Relaxed structures: GaAs0.0625Sb0.9375/In0.0625Al0.9375As on In0.49Ga0.51As(110)

Each layer is strained to the substrate's lattice, and an alloy is one quasirandom cell.

Bulk In0.0625Al0.9375As, strained in its (110) plane (In0.0625Al0.9375As), relaxed in r2SCAN+rVV10:
{"group": "Pmm2", "cell": {"a": 7.921, "b": 8.293, "c": 11.728}, "sites": [["Al", "1a", 0, 0, 0.4988], ["Al", "1b", 0, 0.5, 0.4986], ["Al", "1b", 0, 0.5, 0.9985], ["Al", "1c", 0.5, 0, 0.499], ["Al", "1c", 0.5, 0, 0.9997], ["Al", "1d", 0.5, 0.5, 0.4981], ["Al", "1d", 0.5, 0.5, 0.9988], ["Al", "4i", 0.2515, 0.2515, 0.2506], ["Al", "4i", 0.2524, 0.2519, 0.7467], ["As", "2e", 0.2501, 0, 0.6264], ["As", "2e", 0.2611, 0, 0.1336], ["As", "2f", 0.2499, 0.5, 0.1265], ["As", "2f", 0.2517, 0.5, 0.6244], ["As", "2g", 0, 0.2502, 0.3766], ["As", "2g", 0, 0.2624, 0.8689], ["As", "2h", 0.5, 0.2496, 0.8767], ["As", "2h", 0.5, 0.2512, 0.3781], ["In", "1a", 0, 0, 0.9969]]}

A superlattice of the two layers (30 Al, 34 As, 32 Ga, 2 In and 30 Sb atoms), relaxed in r2SCAN:
128
Lattice="8.2929 0 0 0 11.728 0 0 0 33.452" pbc="T T T"
Ga 4.146 0.101 1.02
Ga 0 5.96 1.012
Sb 2.055 4.371 1.088
Sb 6.238 4.371 1.088
Ga 4.146 5.925 1.057
Sb 2.053 10.297 1.092
Sb 6.24 10.297 1.092
Ga 0 0.177 1.171
Sb 0 7.352 3.247
As 0 1.502 3.279
Sb 4.146 1.49 3.253
Ga 1.98 2.946 3.298
Ga 6.313 2.946 3.298
Sb 4.146 7.344 3.265
Ga 2.078 8.89 3.292
Ga 6.215 8.89 3.292
Ga 0 0.155 5.37
Ga 4.146 0.089 5.467
Sb 2.055 4.397 5.485
Sb 6.238 4.397 5.485
Ga 4.146 5.92 5.461
Ga 0 5.956 5.467
Sb 2.057 10.311 5.481
Sb 6.236 10.311 5.481
Sb 0 1.472 7.672
Sb 4.147 1.493 7.682
Ga 2.062 3.013 7.702
Ga 6.231 3.013 7.702
Sb 0 7.356 7.682
Sb 4.146 7.358 7.676
Ga 2.059 8.907 7.702
Ga 6.234 8.907 7.702
Ga 4.146 0.086 9.891
Sb 2.055 4.396 9.922
Sb 6.238 4.396 9.922
Ga 4.146 5.921 9.889
Ga 0 5.953 9.892
Sb 2.056 10.31 9.924
Sb 6.237 10.31 9.924
Ga 0 0.153 9.965
As 0 1.495 12.047
Sb 4.146 1.49 12.098
Ga 1.977 2.932 12.112
Ga 6.316 2.932 12.112
Sb 0 7.356 12.102
Sb 4.146 7.36 12.07
Ga 2.074 8.889 12.124
Ga 6.219 8.889 12.124
Ga 0 0.17 14.129
Ga 4.146 5.906 14.229
Ga 4.146 0.098 14.308
Sb 2.058 4.388 14.308
Sb 6.235 4.388 14.308
Ga 0 5.954 14.309
Sb 2.054 10.313 14.323
Sb 6.239 10.313 14.323
Sb 0 1.538 16.373
Sb 4.146 1.466 16.546
Sb 0 7.322 16.539
Sb 4.146 7.281 16.461
Ga 2.086 8.871 16.541
Ga 6.207 8.871 16.541
Ga 2.088 3.055 16.577
Ga 6.205 3.055 16.577
As 2.075 4.388 18.649
As 6.218 4.388 18.649
As 2.174 10.152 18.632
As 6.119 10.152 18.632
In 0 11.618 18.608
Al 0 5.764 18.691
Al 4.146 5.772 18.664
Al 4.146 11.622 18.687
As 4.146 1.439 20.618
Al 2.085 2.875 20.607
Al 6.208 2.875 20.607
As 0 7.303 20.622
As 4.146 7.279 20.624
Al 2.087 8.695 20.609
Al 6.206 8.695 20.609
As 0 1.514 20.671
As 2.082 4.384 22.569
As 6.211 4.384 22.569
Al 0 5.801 22.587
Al 4.146 5.79 22.583
As 2.071 10.233 22.564
As 6.222 10.233 22.564
Al 0 11.675 22.572
Al 4.146 11.662 22.585
As 0 1.512 24.477
Al 2.085 2.888 24.537
Al 6.208 2.888 24.537
As 4.146 7.275 24.548
Al 2.088 8.71 24.528
Al 6.205 8.71 24.528
As 4.146 1.436 24.558
As 0 7.3 24.558
As 2.072 4.367 26.525
As 6.22 4.367 26.525
Al 0 5.8 26.531
Al 4.146 5.794 26.54
As 2.175 10.145 26.525
As 6.118 10.145 26.525
Al 4.146 11.664 26.533
In 0 11.651 26.567
As 4.146 1.439 28.508
Al 2.088 2.894 28.52
Al 6.205 2.894 28.52
As 0 7.295 28.507
As 4.146 7.264 28.54
Al 2.09 8.7 28.514
Al 6.203 8.7 28.514
As 0 1.523 28.658
As 2.08 4.39 30.482
As 6.213 4.39 30.482
Al 0 5.792 30.48
Al 4.146 5.797 30.527
As 2.074 10.234 30.458
As 6.219 10.234 30.458
Al 0 11.65 30.546
Al 4.146 11.65 30.474
As 4.146 1.453 32.411
Al 2.067 2.826 32.389
Al 6.225 2.826 32.389
As 0 7.325 32.416
Al 2.065 8.713 32.405
Al 6.228 8.713 32.405
As 0 1.444 32.497
As 4.146 7.329 32.47
